Relaxed structures: P-421c Pd4S(100) on P-6m2 WC(11-20)

1 cell of Pd4S(100) on 2 of WC(11-20), with [010] along [1-100]; the film is strained by +1.2% and −2.0% in the plane and +0.7% along its normal. The learned potential PET-MAD placed the film on the substrate, for up to three pairs of terminations. DFT then relaxed up to 6 Å on each side of the interface, with the rest of the substrate held and the rest of the film rigid, and the same atoms of each slab alone.

The interface (16 C, 20 Pd, 5 S and 16 W atoms), relaxed in r2SCAN+rVV10:
57
Lattice="0 5.0315 0 -5.6658 0 0 0 0 38.4" pbc="T T F"
W -2.833 2.423 7.448
W 0 2.423 7.448
C -4.248 0.961 7.481
C -1.415 0.961 7.481
W -5.665 0.006 8.745
W -2.832 0.006 8.745
C -4.25 3.365 8.777
C -1.417 3.365 8.777
C -4.251 0.836 10.246
C -1.418 0.836 10.246
W -2.833 2.526 10.246
W 0 2.526 10.246
W -5.665 0 11.691
W -2.832 0 11.691
C -4.252 3.351 11.695
C -1.419 3.351 11.695
C -4.248 0.841 13.142
C -1.416 0.842 13.141
W -5.665 2.515 13.144
W -2.832 2.516 13.145
W -5.664 0.003 14.59
W -2.831 0.004 14.591
C -4.247 3.354 14.596
C -1.416 3.356 14.593
C -4.246 0.839 16.071
C -1.415 0.849 16.067
W -5.665 2.531 16.051
W -2.831 2.534 16.06
C -4.246 3.445 17.386
C -1.41 3.475 17.355
W -5.657 5.008 17.468
W -2.832 5.014 17.47
Pd -0.042 2.533 18.843
Pd -2.897 2.599 18.919
Pd -1.394 0.153 19.738
Pd -4.218 0.271 19.713
S -1.51 2.201 20.876
Pd -5.304 3.455 21.455
Pd -2.543 3.938 21.918
Pd -3.501 1.422 22.125
Pd -0.634 0.9 22.527
S -4.407 4.657 23.318
Pd -0.68 3.308 24.056
Pd -3.514 2.895 24.518
Pd -2.46 0.376 24.701
Pd -5.298 0.796 25.137
S -1.533 2.125 25.838
Pd -5.267 3.537 26.677
Pd -2.4 3.804 27.125
Pd -3.636 1.279 27.294
Pd -0.807 1.066 27.691
S -4.227 4.456 28.553
Pd -0.464 3.31 29.367
Pd -3.287 2.707 29.709
Pd -2.385 0.196 29.892
Pd -5.251 0.792 30.106
S -1.425 1.968 30.976

The strained slab of P-421c Pd4S(100) alone (20 Pd and 5 S atoms), relaxed in r2SCAN+rVV10:
25
Lattice="0 5.0315 0 -5.6658 0 0 0 0 25.6" pbc="T T F"
Pd -0.667 3.793 6.741
Pd -3.677 3.143 7.391
Pd -5.497 1.157 7.644
Pd -2.734 0.56 7.73
S -1.617 2.456 8.213
Pd -5.457 3.924 9.317
Pd -2.575 3.842 9.892
Pd -4.121 1.487 10.039
Pd -1.272 1.267 10.189
S -4.355 4.599 11.222
Pd -0.576 3.285 11.916
Pd -3.442 2.83 12.365
Pd -2.388 0.311 12.548
Pd -5.226 0.731 12.983
S -1.461 2.06 13.684
Pd -5.195 3.471 14.524
Pd -2.328 3.739 14.971
Pd -3.564 1.214 15.141
Pd -0.734 1.001 15.537
S -4.155 4.391 16.4
Pd -0.392 3.245 17.214
Pd -3.215 2.642 17.556
Pd -2.313 0.131 17.738
Pd -5.179 0.727 17.952
S -1.353 1.903 18.822

The interface (16 C, 20 Pd, 5 S and 16 W atoms), relaxed in r2SCAN+rVV10:
57
Lattice="0 5.0315 0 -5.6658 0 0 0 0 38.4" pbc="T T F"
C -4.248 0.961 7.521
C -1.415 0.961 7.521
W -2.833 2.423 7.488
W 0 2.423 7.488
W -5.665 0.006 8.785
W -2.832 0.006 8.785
C -4.25 3.365 8.817
C -1.417 3.365 8.817
C -4.251 0.836 10.286
C -1.418 0.836 10.286
W -2.833 2.526 10.286
W 0 2.526 10.286
W -5.665 0 11.731
W -2.832 0 11.731
C -4.252 3.351 11.735
C -1.419 3.351 11.735
C -4.251 0.841 13.184
C -1.416 0.842 13.183
W -2.833 2.517 13.183
W -0.001 2.516 13.184
W -2.835 0.006 14.629
W 0 0.008 14.638
C -4.252 3.357 14.633
C -1.416 3.361 14.631
C -4.257 0.845 16.118
C -1.412 0.843 16.103
W -2.834 2.541 16.09
W -0.002 2.529 16.084
C -4.254 3.48 17.405
C -1.407 3.454 17.422
W -2.812 5.02 17.494
W -0.021 5.017 17.563
Pd -0.014 2.473 18.852
Pd -2.761 2.601 18.901
S -4.175 0.754 19.389
Pd -1.877 0.156 20.028
Pd -5.136 4.323 20.755
S -1.625 3.144 21.435
Pd -5.413 1.798 22.039
Pd -2.529 1.301 22.581
Pd -3.482 3.81 22.812
Pd -0.681 4.295 23.22
S -4.432 0.622 23.92
Pd -0.67 1.942 24.723
Pd -3.499 2.363 25.163
Pd -2.445 4.882 25.346
Pd -5.283 4.462 25.781
S -1.502 3.127 26.479
Pd -4.514 1.383 27.54
Pd -1.652 1.181 27.625
Pd -3.262 3.855 27.832
Pd -0.38 3.735 28.375
S -4.149 0.245 29.525
Pd -3.011 2.139 29.977
Pd -0.31 1.496 30.066
Pd -2.102 4.56 30.349
Pd -5.136 3.874 30.926

The strained slab of P-421c Pd4S(100) alone (20 Pd and 5 S atoms), relaxed in r2SCAN+rVV10:
25
Lattice="0 5.0315 0 -5.6658 0 0 0 0 25.6" pbc="T T F"
S -4.512 0.692 6.828
Pd -0.707 1.909 7.581
Pd -3.583 2.491 7.915
Pd -2.648 0.006 8.099
Pd -5.45 4.456 8.487
S -1.698 3.24 9.186
Pd -5.25 1.736 10.08
Pd -2.398 1.419 10.477
Pd -3.579 3.923 10.642
Pd -0.739 4.263 11.095
S -4.442 0.615 11.888
Pd -0.703 1.959 12.616
Pd -3.532 2.379 13.055
Pd -2.478 4.898 13.239
Pd -5.316 4.478 13.674
S -1.535 3.144 14.372
Pd -4.547 1.399 15.433
Pd -1.685 1.197 15.518
Pd -3.295 3.871 15.724
Pd -0.413 3.751 16.268
S -4.182 0.261 17.417
Pd -3.044 2.155 17.869
Pd -0.343 1.512 17.958
Pd -2.135 4.576 18.241
Pd -5.169 3.891 18.819
